Relaxed structures from a DFT study of interstitial H in amorphous In-Ga oxide (In:Ga = 3:1)

They can include metastable forms and reference structures, such as a clean host or a free molecule. Learned potentials proposed many of the starting structures, and made any amorphous part.

A periodic cell (Ga18HIn54O108, charge -1), relaxed in r2SCAN:
181
Lattice="13.2113 0 0 0 13.2113 0 0 0 13.2113" pbc="T T T"
In 5.13 2.687 0.082
O 1.829 12.134 0.074
In 6.292 7.601 0.205
O 12.431 11.529 0.246
O 11.644 1.116 0.428
O 1.016 1.467 0.58
O 9.582 3.6 0.64
O 12.132 8.752 0.571
In 8.552 9.964 0.639
In 7.819 0.462 0.748
O 3.077 3.569 0.651
In 5.485 11.126 0.733
O 7.689 6.056 0.911
O 12.229 5.462 1.149
O 1.605 6.959 1.093
In 2.791 0.372 1.229
In 3.303 8.262 1.32
In 0.838 10.708 1.317
O 5.87 4.076 1.405
In 10.904 12.376 1.388
O 7.369 11.681 1.543
O 7.58 8.449 1.848
Ga 12.886 1.695 1.871
O 5.042 7.062 1.893
O 6.635 1.612 2.025
O 10.211 7.126 1.973
O 4.8 9.702 2.013
O 4.485 12.479 2.044
O 9.303 0.195 2.234
Ga 0.358 6.204 2.193
In 10.728 4.564 2.297
O 9.836 10.559 2.26
Ga 2.649 3.396 2.401
Ga 5.07 5.34 2.492
Ga 8.481 6.714 2.475
In 11.255 8.989 2.584
O 2.247 9.77 2.576
O 3.576 1.771 2.837
O 11.655 2.758 2.817
O 12.249 0.151 2.853
In 7.295 3.369 3.005
O 1.818 12.563 2.955
O 1.078 2.53 3.059
O 8.842 4.842 3.129
O 3.415 4.89 3.128
O 12.805 10.409 3.055
O 12.838 7.626 3.184
Ga 8.492 11.827 3.28
In 5.414 0.632 3.443
In 6.185 8.879 3.366
In 3.472 11.223 3.541
O 0.829 5.224 3.689
O 6.202 4.946 3.911
In 10.645 1.067 4.085
In 1.098 8.869 4.126
O 8.204 7.28 4.228
O 8.84 2.329 4.264
O 2.928 7.804 4.257
In 0.055 12.058 4.269
O 7.077 12.721 4.327
In 2.182 1.059 4.359
O 11.299 5.046 4.407
O 7.863 10.085 4.446
O 9.815 12.296 4.486
In 13.01 3.595 4.592
O 10.745 8.675 4.651
O 4.955 10.353 4.722
O 5.995 2.218 4.81
In 2.498 5.841 4.872
O 5.694 7.676 4.944
O 3.946 13.118 4.909
In 11.904 6.946 5.028
Ga 8.981 8.706 5.098
O 1.387 10.634 5.247
In 9.733 3.934 5.424
In 6.908 6.136 5.508
H 1.324 13.025 5.483
O 11.413 2.537 5.589
In 7.693 1.196 5.721
O 3.148 3.961 5.682
O 0.567 7.542 5.739
O 12.015 13.032 5.655
O 1.082 2.203 5.769
Ga 4.86 3.268 5.82
In 4.17 8.634 5.847
In 6.68 11.126 5.917
O 8.744 5.528 6.491
In 10.258 12.033 6.466
O 0.572 4.611 6.584
O 5.882 4.557 6.62
O 9.348 0.602 6.842
O 3.253 6.727 6.796
O 8.927 8.392 6.943
O 6.337 13.059 6.935
In 4.269 0.106 7.008
In 12.756 1.244 7.009
O 8.497 2.901 6.993
O 11.35 6.393 6.993
Ga 1.951 3.354 7.115
O 4.204 2.136 7.218
O 5.69 9.757 7.303
In 1.41 11.008 7.285
O 3.003 9.382 7.394
O 8.319 11.218 7.449
In 1.558 7.889 7.514
O 6.4 6.815 7.698
Ga 9.697 6.847 7.703
Ga 12.684 5.409 7.779
O 11.25 10.897 7.801
O 3.216 11.858 7.889
In 4.601 5.668 7.996
In 7.651 4.462 8.116
O 0.448 12.721 8.161
Ga 9.604 1.832 8.273
O 0.346 9.456 8.329
O 1.048 2.155 8.4
Ga 6.52 8.471 8.389
O 11.432 1.821 8.527
O 2.973 4.241 8.546
In 9.59 9.836 8.57
Ga 4.171 10.347 8.692
O 0.578 6.554 8.795
In 7.236 12.625 8.825
O 11.904 4.526 9.133
O 5.89 4.271 9.214
O 8.895 5.935 9.172
O 10.493 7.946 9.226
In 4.398 2.677 9.321
Ga 1.573 0.441 9.494
O 8.829 0.636 9.524
O 5.376 11.641 9.467
O 8.828 3.228 9.568
O 7.857 9.015 9.594
In 12.466 11.38 9.578
O 3.371 0.857 9.714
O 6.059 1.277 9.725
O 5.254 8.825 9.745
In 12.538 8.091 9.766
In 12.797 2.788 9.988
O 4.113 6.32 10.027
In 2.064 5.511 10.126
O 3.042 9.737 10.13
In 10.236 4.595 10.321
O 10.413 10.661 10.336
O 1.185 12.096 10.563
In 8.755 7.465 10.791
Ga 3.747 8.074 10.831
O 7.651 11.914 10.814
In 7.659 1.994 10.912
In 6.365 10.293 10.857
O 11.737 12.925 10.884
O 0.859 1.431 10.999
O 1.968 7.372 11.024
O 12.923 9.709 11.038
In 4.862 0.092 11.101
O 1.07 4.052 11.072
In 5.651 5.161 11.084
In 9.674 12.555 11.057
O 11.238 3.115 11.417
O 4.292 3.529 11.372
O 6.865 6.772 11.534
O 12.305 6.951 11.563
In 2.452 10.894 11.691
O 7.135 3.809 12.013
O 9.594 5.747 11.963
O 4.597 11.449 12.093
In 2.159 2.701 12.213
In 11.252 10.057 12.244
O 9.088 1.152 12.341
In 0.056 13.197 12.322
O 6.362 1.036 12.483
O 9.609 8.556 12.455
In 0.687 7.873 12.587
O 4.348 8.01 12.598
O 3.684 1.16 12.675
Ga 10.491 2.293 12.844
O 6.736 9.673 12.796
O 9.751 11.508 12.95
Ga 8.335 4.76 13.04
O 1.923 9.456 13.148
In 10.986 6.923 13.207

A periodic cell (Ga18HIn54O108, charge -1), relaxed in HSE06:
181
Lattice="13.2113 0 0 0 13.2113 0 0 0 13.2113" pbc="T T T"
In 5.087 2.725 0.044
O 1.835 12.12 0.092
In 6.288 7.61 0.197
O 12.435 11.531 0.254
O 11.641 1.114 0.43
O 1.011 1.444 0.588
O 3.036 3.579 0.645
O 9.604 3.611 0.613
O 12.132 8.765 0.562
In 8.556 9.963 0.642
In 5.502 11.121 0.729
In 7.808 0.485 0.767
O 7.682 6.062 0.895
O 1.603 6.965 1.103
In 2.796 0.359 1.228
O 12.215 5.489 1.17
In 3.305 8.266 1.3
In 0.837 10.698 1.32
O 5.859 4.04 1.398
In 10.903 12.372 1.379
O 7.374 11.697 1.525
O 5.011 7.035 1.843
O 7.554 8.458 1.838
Ga 12.884 1.675 1.875
O 10.192 7.182 1.941
O 4.807 9.706 2.013
O 4.506 12.483 2.038
O 6.69 1.606 2.099
O 9.313 0.187 2.227
Ga 0.356 6.213 2.208
In 10.741 4.54 2.288
O 9.83 10.566 2.265
Ga 2.649 3.382 2.401
Ga 5.077 5.326 2.47
Ga 8.485 6.716 2.456
In 11.261 8.996 2.579
O 2.248 9.753 2.582
O 3.566 1.754 2.822
O 11.664 2.75 2.813
O 12.243 0.141 2.861
In 7.318 3.383 3.002
O 12.808 10.411 3.043
O 1.838 12.537 2.96
O 1.079 2.519 3.066
O 8.861 4.848 3.074
O 3.442 4.853 3.144
O 12.841 7.631 3.194
Ga 8.504 11.85 3.277
In 6.199 8.899 3.375
In 5.416 0.643 3.453
In 3.507 11.207 3.489
O 0.848 5.216 3.691
O 6.239 4.964 3.871
In 10.655 1.071 4.083
In 1.095 8.867 4.142
O 8.193 7.281 4.209
In 2.176 1.042 4.348
O 8.856 2.347 4.279
O 2.91 7.8 4.298
In 0.051 12.046 4.275
O 7.078 12.716 4.333
O 11.304 5.037 4.406
O 7.86 10.079 4.457
O 9.803 12.328 4.506
In 13.021 3.593 4.599
O 10.737 8.651 4.63
O 4.947 10.356 4.72
O 5.993 2.207 4.843
In 2.527 5.824 4.862
O 5.684 7.678 4.922
O 3.948 13.136 4.901
In 11.896 6.94 5.029
Ga 8.98 8.692 5.089
O 1.296 10.612 5.291
In 9.758 3.924 5.445
In 6.899 6.139 5.49
H 1.317 13.02 5.466
O 11.426 2.529 5.573
In 7.701 1.194 5.712
O 3.154 3.954 5.711
O 0.541 7.539 5.742
O 12.02 13.025 5.668
O 1.09 2.194 5.772
In 4.177 8.634 5.849
Ga 4.858 3.245 5.86
In 6.694 11.123 5.924
O 8.732 5.522 6.473
In 10.257 12.052 6.479
O 0.551 4.588 6.605
O 5.878 4.568 6.602
O 3.249 6.714 6.795
O 9.314 0.592 6.868
O 8.949 8.389 6.932
O 6.339 13.043 6.94
In 4.28 0.089 6.981
In 12.768 1.235 7.01
O 8.522 2.905 6.994
O 11.339 6.365 6.986
Ga 1.939 3.356 7.126
O 4.225 2.109 7.248
O 5.694 9.759 7.294
In 1.407 10.991 7.311
O 3.011 9.368 7.396
In 1.556 7.878 7.49
O 8.32 11.215 7.46
O 6.379 6.828 7.679
Ga 9.697 6.845 7.699
Ga 12.681 5.414 7.795
O 11.236 10.915 7.814
O 3.221 11.856 7.87
In 4.601 5.667 7.987
In 7.658 4.457 8.097
O 0.455 12.708 8.186
Ga 9.599 1.826 8.287
O 0.358 9.427 8.317
O 1.04 2.146 8.405
Ga 6.51 8.474 8.387
O 11.432 1.823 8.51
O 2.981 4.234 8.554
In 9.589 9.834 8.569
Ga 4.17 10.352 8.694
O 0.586 6.559 8.797
In 7.232 12.622 8.83
O 5.897 4.27 9.186
O 11.902 4.534 9.152
O 8.895 5.93 9.16
O 10.497 7.947 9.218
In 4.398 2.674 9.335
Ga 1.568 0.444 9.518
O 8.815 0.637 9.541
O 5.377 11.637 9.472
O 8.822 3.223 9.564
O 7.856 9.002 9.583
In 12.437 11.403 9.584
O 5.256 8.84 9.744
O 3.358 0.875 9.764
O 6.051 1.28 9.762
In 12.54 8.104 9.756
In 12.79 2.792 9.98
O 4.125 6.323 10.018
In 2.081 5.51 10.127
O 3.053 9.748 10.146
In 10.221 4.584 10.315
O 10.378 10.669 10.334
O 1.184 12.108 10.596
In 8.759 7.469 10.783
Ga 3.752 8.078 10.83
O 7.637 11.916 10.812
In 7.657 1.999 10.924
In 6.367 10.297 10.852
O 11.716 12.909 10.905
O 0.821 1.434 11.009
In 5.688 5.168 11.046
O 1.99 7.351 11.047
O 12.884 9.743 10.993
In 4.86 0.11 11.124
O 1.093 4.04 11.053
In 9.653 12.544 11.067
O 11.223 3.101 11.398
O 4.326 3.56 11.367
O 6.868 6.783 11.53
O 12.318 6.992 11.569
In 2.458 10.901 11.7
O 9.613 5.763 11.945
O 7.175 3.839 11.977
O 4.598 11.479 12.111
In 2.111 2.687 12.234
In 11.25 10.059 12.233
In 0.05 13.178 12.323
O 9.073 1.145 12.354
O 9.609 8.563 12.441
O 6.348 1.08 12.517
In 0.701 7.855 12.596
O 4.357 8.057 12.593
O 3.664 1.184 12.683
Ga 10.49 2.281 12.832
O 6.744 9.685 12.788
Ga 8.356 4.777 13.027
O 9.762 11.489 12.951
O 1.905 9.456 13.141
In 10.988 6.949 13.201

A periodic cell (Ga18HIn54O108, charge -1), relaxed in r2SCAN:
181
Lattice="13.2113 0 0 0 13.2113 0 0 0 13.2113" pbc="T T T"
In 10.988 6.947 0.002
In 5.121 2.677 0.12
In 6.272 7.633 0.171
O 12.364 11.531 0.237
O 1.77 12.055 0.208
O 11.626 1.136 0.427
O 3.067 3.627 0.54
O 1.013 1.451 0.594
O 9.588 3.621 0.649
O 12.175 8.794 0.592
In 8.5 9.99 0.638
In 7.812 0.449 0.745
In 5.443 11.135 0.735
O 7.688 6.089 0.886
O 1.621 6.937 1.135
O 12.255 5.512 1.185
In 0.689 10.505 1.24
In 2.741 0.338 1.279
In 3.3 8.258 1.292
O 5.911 4.077 1.378
In 10.852 12.411 1.361
O 7.321 11.694 1.537
Ga 12.876 1.733 1.848
O 5.033 7.024 1.828
O 7.56 8.468 1.829
O 4.824 9.592 1.859
O 6.638 1.603 2.023
O 10.192 7.144 1.967
O 4.414 12.43 2.117
O 9.815 10.579 2.249
O 9.271 0.202 2.257
Ga 2.664 3.456 2.277
In 10.732 4.602 2.297
Ga 0.364 6.242 2.27
Ga 5.121 5.336 2.476
Ga 8.454 6.74 2.467
In 11.2 8.986 2.597
O 2.213 9.857 2.585
O 3.637 1.845 2.721
O 12.195 0.2 2.825
O 11.67 2.797 2.809
O 1.102 2.665 3.029
In 7.325 3.36 2.983
O 3.432 4.917 3.069
O 8.846 4.886 3.118
O 12.769 10.396 3.072
O 12.83 7.676 3.206
O 1.759 12.791 3.167
In 6.122 8.815 3.343
Ga 8.499 11.796 3.334
In 5.44 0.604 3.435
In 3.347 11.301 3.682
O 0.835 5.339 3.821
O 6.232 4.899 3.886
In 10.622 1.109 4.067
O 8.082 7.348 4.208
In 1.062 8.976 4.165
In 13.194 12.102 4.162
In 2.323 1.298 4.307
O 8.855 2.377 4.263
O 11.316 5.069 4.401
O 2.824 7.864 4.359
O 7.868 10.135 4.438
O 7.09 12.726 4.355
O 9.883 12.311 4.483
In 13.032 3.621 4.599
O 10.681 8.65 4.634
O 4.941 10.268 4.557
O 5.99 2.188 4.792
In 2.651 5.832 4.834
O 5.461 7.42 4.751
O 3.877 13.194 4.911
In 11.911 6.98 5.047
Ga 8.926 8.729 5.109
O 1.443 10.895 5.237
In 9.761 3.975 5.435
In 6.863 6.114 5.488
O 11.45 2.535 5.567
O 3.12 3.836 5.604
In 7.74 1.248 5.744
O 12.159 12.972 5.691
O 1.091 1.99 5.763
O 0.401 7.873 5.839
Ga 4.845 3.155 5.852
In 4.258 8.649 5.854
In 6.633 11.158 5.932
O 8.731 5.56 6.453
In 10.287 12.043 6.474
O 0.568 4.466 6.595
O 5.825 4.499 6.599
H 4.839 11.44 6.682
O 9.511 0.685 6.78
O 3.261 6.756 6.817
O 8.97 8.386 6.946
O 6.007 9.375 6.942
O 6.467 0.11 6.987
O 8.532 2.947 6.998
O 11.355 6.293 6.974
In 4.33 13.16 7.026
In 12.704 1.25 7.056
Ga 1.991 3.227 7.116
O 4.101 2.021 7.225
In 1.283 11.081 7.309
O 3.063 9.563 7.361
O 8.317 11.273 7.448
In 1.614 7.969 7.496
Ga 9.737 6.848 7.698
Ga 12.725 5.366 7.771
O 6.459 6.671 7.753
O 11.244 10.857 7.792
In 4.605 5.629 7.993
In 7.653 4.513 8.112
O 2.87 12.146 8.221
O 0.27 12.723 8.241
Ga 9.614 1.871 8.278
O 1.082 2.089 8.39
Ga 6.529 8.384 8.361
O 0.412 9.478 8.375
O 2.997 4.208 8.501
In 9.552 9.836 8.549
O 11.434 1.912 8.556
O 0.618 6.568 8.719
Ga 3.941 10.472 8.807
In 7.227 12.679 8.814
O 5.904 4.231 9.215
O 11.989 4.57 9.201
O 8.943 5.939 9.166
O 10.519 7.959 9.212
In 4.425 2.645 9.306
O 5.316 11.619 9.36
Ga 1.645 0.321 9.467
O 8.843 0.659 9.509
O 8.838 3.253 9.567
O 5.172 8.869 9.6
O 7.826 8.984 9.591
In 12.386 11.396 9.617
O 6.062 1.259 9.748
In 12.568 8.084 9.751
O 3.327 0.992 9.989
In 12.834 2.777 10.008
O 4.117 6.296 10.009
In 2.066 5.484 10.06
O 2.966 9.723 10.209
In 10.268 4.602 10.318
O 10.313 10.684 10.329
O 1.16 12.081 10.645
In 8.763 7.463 10.789
Ga 3.734 8.048 10.794
In 6.329 10.278 10.784
O 7.554 11.954 10.791
In 7.66 2.031 10.904
O 11.678 12.919 10.931
O 0.837 1.39 10.993
O 1.129 4.017 11.04
O 1.946 7.338 10.972
O 12.837 9.729 11.007
In 5.66 5.141 11.084
In 9.61 12.572 11.055
In 4.885 0.127 11.17
O 11.255 3.132 11.429
O 4.345 3.485 11.372
O 6.852 6.787 11.497
O 12.303 6.946 11.565
In 2.436 10.909 11.773
O 7.173 3.836 11.994
O 9.613 5.764 11.962
In 2.239 2.614 12.108
O 4.574 11.459 12.076
In 11.196 10.07 12.23
O 9.075 1.171 12.341
In 0.033 13.194 12.333
O 6.372 1.065 12.493
O 4.33 7.985 12.542
O 9.614 8.563 12.467
In 0.716 7.74 12.59
O 6.724 9.689 12.73
O 3.707 1.118 12.787
Ga 10.48 2.312 12.836
O 9.68 11.533 12.944
Ga 8.347 4.781 13.04
O 1.897 9.372 13.124

A periodic cell (Ga18HIn54O108, charge -1), relaxed in HSE06:
181
Lattice="13.2113 0 0 0 13.2113 0 0 0 13.2113" pbc="T T T"
In 5.075 2.731 0.082
In 6.271 7.642 0.155
O 12.373 11.535 0.241
O 1.788 12.042 0.236
O 11.623 1.13 0.425
O 1.008 1.432 0.604
O 3.021 3.637 0.561
O 9.602 3.635 0.613
O 12.171 8.812 0.58
In 8.492 9.999 0.641
In 5.453 11.147 0.737
In 7.795 0.479 0.776
O 7.674 6.102 0.867
O 1.614 6.942 1.127
O 12.233 5.537 1.191
In 0.691 10.499 1.239
In 2.749 0.333 1.287
In 3.293 8.258 1.251
O 5.887 4.053 1.385
In 10.852 12.401 1.351
O 7.322 11.717 1.51
O 5.028 7.026 1.83
O 7.53 8.484 1.821
O 4.806 9.59 1.81
Ga 12.871 1.712 1.853
O 10.173 7.195 1.93
O 6.682 1.597 2.108
O 4.421 12.432 2.134
O 9.286 0.2 2.256
Ga 2.656 3.442 2.305
In 10.733 4.591 2.282
Ga 0.36 6.245 2.267
O 9.811 10.589 2.255
Ga 8.453 6.749 2.445
Ga 5.119 5.332 2.471
In 11.206 8.991 2.587
O 2.206 9.837 2.583
O 3.613 1.827 2.735
O 12.187 0.194 2.838
O 11.655 2.79 2.777
O 1.088 2.645 3.044
In 7.331 3.375 2.988
O 8.851 4.897 3.05
O 3.444 4.898 3.085
O 12.772 10.392 3.064
O 12.832 7.673 3.205
O 1.755 12.77 3.183
In 6.052 8.76 3.299
Ga 8.527 11.794 3.369
In 5.446 0.598 3.466
In 3.345 11.283 3.672
O 0.844 5.316 3.801
O 6.253 4.909 3.866
In 10.582 1.144 3.988
O 8.072 7.348 4.189
In 1.065 8.962 4.168
In 13.185 12.083 4.168
In 2.311 1.263 4.312
O 8.847 2.409 4.287
O 11.314 5.048 4.403
O 2.814 7.85 4.391
O 7.105 12.722 4.39
O 4.925 10.221 4.52
O 7.912 10.157 4.455
O 9.913 12.36 4.495
In 13.037 3.613 4.603
O 10.678 8.619 4.606
O 5.975 2.177 4.825
In 2.65 5.823 4.832
O 5.46 7.403 4.756
O 3.874 13.184 4.917
In 11.901 6.968 5.037
Ga 8.928 8.717 5.091
O 1.435 10.864 5.241
O 11.462 2.491 5.525
In 9.792 3.956 5.473
In 6.869 6.107 5.477
O 3.121 3.851 5.628
In 7.738 1.261 5.767
O 1.109 1.98 5.771
O 0.393 7.84 5.821
O 12.236 12.889 5.768
Ga 4.834 3.147 5.88
In 4.264 8.637 5.853
In 6.668 11.123 5.939
O 8.728 5.554 6.438
In 10.305 12.076 6.479
O 0.544 4.441 6.606
O 5.826 4.502 6.589
H 4.936 11.46 6.619
O 9.483 0.68 6.815
O 3.254 6.729 6.817
O 8.995 8.391 6.928
O 6.011 9.345 6.934
O 8.569 2.963 7.017
O 11.35 6.279 6.963
In 4.361 13.164 7.017
O 6.466 0.203 7.052
In 12.726 1.233 7.055
Ga 1.991 3.224 7.123
O 4.082 2.02 7.243
In 1.3 11.072 7.31
O 3.081 9.521 7.369
In 1.613 7.949 7.464
O 8.306 11.287 7.454
Ga 9.742 6.856 7.692
Ga 12.72 5.37 7.777
O 6.457 6.656 7.761
O 11.22 10.883 7.81
In 4.604 5.617 7.98
In 7.658 4.519 8.107
O 2.926 12.097 8.164
Ga 9.615 1.865 8.302
O 0.428 9.455 8.334
O 0.314 12.71 8.281
O 1.071 2.088 8.399
Ga 6.516 8.368 8.367
O 11.444 1.901 8.537
O 2.997 4.202 8.512
In 9.541 9.845 8.542
O 0.616 6.572 8.717
Ga 3.946 10.464 8.803
In 7.223 12.688 8.827
O 5.905 4.217 9.195
O 11.974 4.567 9.199
O 8.953 5.94 9.155
O 10.523 7.971 9.196
In 4.415 2.641 9.32
O 5.347 11.579 9.338
Ga 1.628 0.347 9.508
O 8.831 0.67 9.539
O 8.83 3.255 9.579
O 5.185 8.854 9.621
O 7.828 8.974 9.576
In 12.352 11.429 9.61
In 12.565 8.112 9.723
O 6.045 1.27 9.811
O 3.33 0.971 9.977
In 12.825 2.787 9.998
O 4.123 6.291 9.992
In 2.079 5.484 10.055
O 2.997 9.737 10.234
In 10.258 4.596 10.315
O 10.276 10.699 10.324
O 1.179 12.107 10.69
In 8.766 7.469 10.779
Ga 3.746 8.044 10.788
In 6.346 10.282 10.77
O 7.544 11.966 10.799
In 7.656 2.041 10.927
O 12.799 9.771 10.947
O 11.663 12.91 10.948
O 0.813 1.409 11.011
O 1.131 4.024 11.027
In 5.682 5.151 11.045
O 1.967 7.322 10.977
In 9.591 12.567 11.071
In 4.874 0.165 11.215
O 11.241 3.117 11.41
O 4.343 3.523 11.372
O 6.862 6.788 11.49
O 12.31 7.002 11.56
In 2.454 10.924 11.785
O 9.629 5.781 11.945
O 7.187 3.864 11.974
O 4.574 11.506 12.097
In 2.177 2.634 12.154
In 11.194 10.075 12.211
In 0.031 13.182 12.335
O 9.056 1.165 12.363
O 9.613 8.575 12.449
O 6.351 1.116 12.545
O 4.333 7.963 12.539
In 0.731 7.728 12.579
O 6.724 9.696 12.717
O 3.674 1.158 12.791
Ga 10.478 2.303 12.826
O 9.697 11.512 12.947
Ga 8.358 4.804 13.025
O 1.881 9.374 13.106
In 10.989 6.978 13.2

A periodic cell (Ga18HIn54O108, charge -1), relaxed in r2SCAN:
181
Lattice="13.2113 0 0 0 13.2113 0 0 0 13.2113" pbc="T T T"
In 10.932 6.924 0.026
In 5.127 2.65 0.081
In 6.232 7.626 0.208
O 12.389 11.516 0.189
O 1.772 12.107 0.215
O 11.648 1.129 0.433
O 12.133 8.785 0.541
O 1.033 1.468 0.616
O 3.123 3.564 0.628
In 8.549 9.959 0.646
O 9.537 3.584 0.658
In 7.795 0.432 0.776
In 5.446 11.064 0.824
O 7.693 6.082 0.899
O 1.6 6.79 1.016
O 12.185 5.444 1.151
In 2.787 0.321 1.303
In 0.715 10.569 1.275
O 5.985 4.002 1.363
In 10.883 12.383 1.356
In 3.269 8.103 1.524
O 7.356 11.658 1.585
O 5.073 6.938 1.824
O 7.585 8.461 1.843
Ga 12.896 1.663 1.903
O 10.178 7.164 1.988
O 4.828 9.55 2.009
O 6.63 1.545 2.087
O 9.303 0.188 2.246
Ga 0.357 6.154 2.188
O 9.872 10.571 2.24
O 4.448 12.407 2.156
In 10.712 4.535 2.298
Ga 2.653 3.328 2.356
Ga 5.155 5.256 2.431
Ga 8.448 6.723 2.481
O 2.255 9.9 2.507
In 11.257 8.985 2.584
O 12.236 0.11 2.845
O 3.623 1.73 2.791
O 11.661 2.727 2.846
In 7.322 3.32 3.028
O 1.099 2.515 3.085
O 3.551 4.704 3.106
O 8.846 4.862 3.149
O 12.836 7.601 3.119
O 12.849 10.36 3.147
Ga 8.537 11.819 3.304
O 1.816 12.678 3.252
In 6.249 8.908 3.415
In 5.426 0.571 3.523
O 2.742 7.501 3.599
O 0.837 5.161 3.672
In 3.439 11.2 3.706
O 6.26 4.946 3.881
In 1.196 8.829 4.022
In 10.644 1.085 4.125
O 8.063 7.362 4.22
O 8.859 2.348 4.288
In 13.188 12.081 4.323
In 2.31 1.178 4.425
O 11.302 5.058 4.361
O 7.962 10.131 4.448
O 7.155 12.771 4.38
O 9.874 12.278 4.503
In 12.991 3.576 4.592
O 10.735 8.635 4.626
O 5.193 10.468 4.647
In 2.629 5.738 4.681
O 6.005 2.222 4.819
O 5.448 7.666 4.874
In 11.925 6.941 4.973
Ga 8.995 8.708 5.099
O 3.925 13.181 5.102
O 2.48 9.994 5.33
In 9.705 4.015 5.413
In 6.776 6.2 5.491
O 11.383 2.637 5.642
O 3.068 3.731 5.576
O 0.454 7.783 5.707
O 11.955 13.203 5.675
In 7.695 1.244 5.767
O 1.046 2.002 5.818
Ga 4.836 3.216 5.845
In 4.274 8.935 5.943
In 6.797 11.199 5.928
O 8.652 5.578 6.462
O 3.145 6.609 6.523
In 10.284 12.069 6.503
O 0.501 4.518 6.557
O 5.765 4.61 6.585
In 1.349 11.373 6.733
O 9.374 0.652 6.876
O 11.295 6.308 6.916
O 8.958 8.413 6.937
O 8.445 2.949 7
O 6.356 13.09 6.993
In 12.648 1.35 7.104
Ga 1.914 3.327 7.098
In 4.284 0.062 7.288
O 4.265 2.119 7.275
In 1.647 7.948 7.348
O 5.847 9.828 7.265
O 8.413 11.276 7.488
H 12.788 9.778 7.55
Ga 12.655 5.398 7.734
Ga 9.681 6.845 7.674
O 6.323 6.879 7.68
O 11.334 10.81 7.739
O 3.16 11.641 7.742
O 3.41 8.85 7.833
In 4.504 5.778 7.925
O 0.479 9.729 7.947
In 7.58 4.52 8.094
O 0.402 12.837 8.218
Ga 9.546 1.902 8.303
O 0.996 2.261 8.441
Ga 6.472 8.521 8.427
O 2.944 4.281 8.482
O 11.364 1.999 8.602
O 0.574 6.646 8.632
In 9.607 9.819 8.571
Ga 4.038 10.323 8.837
In 7.239 12.631 8.85
O 5.831 4.335 9.184
O 11.961 4.703 9.248
O 8.866 5.96 9.152
O 10.534 7.924 9.178
In 4.391 2.714 9.315
Ga 1.528 0.472 9.53
O 5.273 11.693 9.467
O 8.805 0.676 9.55
O 3.366 0.79 9.562
O 8.763 3.27 9.573
O 7.865 9.014 9.594
In 12.495 11.455 9.566
O 6.021 1.294 9.758
In 12.523 7.88 9.844
O 5.253 8.894 9.825
In 12.799 2.887 10.049
In 2.038 5.521 10.046
O 4.066 6.352 10
In 10.195 4.607 10.314
O 2.982 9.76 10.284
O 10.377 10.746 10.287
O 1.185 12.136 10.66
In 8.688 7.451 10.802
O 12.829 9.679 10.807
O 7.605 11.946 10.818
In 7.631 2.011 10.934
O 1.854 7.381 10.917
Ga 3.682 8.077 10.864
In 6.327 10.338 10.901
O 11.733 12.968 10.89
O 0.86 1.479 11.023
In 4.837 0.093 11.114
O 1.087 4.105 11.104
In 5.598 5.183 11.067
In 9.659 12.595 11.067
O 4.26 3.506 11.348
O 11.207 3.149 11.44
O 6.807 6.785 11.534
O 12.285 6.871 11.639
In 2.451 10.927 11.825
O 7.095 3.828 11.986
O 9.548 5.745 11.964
In 2.169 2.716 12.22
In 11.236 10.052 12.165
O 4.599 11.47 12.166
In 0.053 0.009 12.347
O 9.069 1.154 12.364
O 9.614 8.561 12.417
O 6.351 1.032 12.503
In 0.712 7.743 12.615
O 4.254 7.946 12.623
O 3.648 1.117 12.675
O 6.723 9.677 12.812
Ga 10.472 2.299 12.859
O 9.719 11.504 12.926
Ga 8.283 4.748 13.056
O 1.825 9.396 13.128
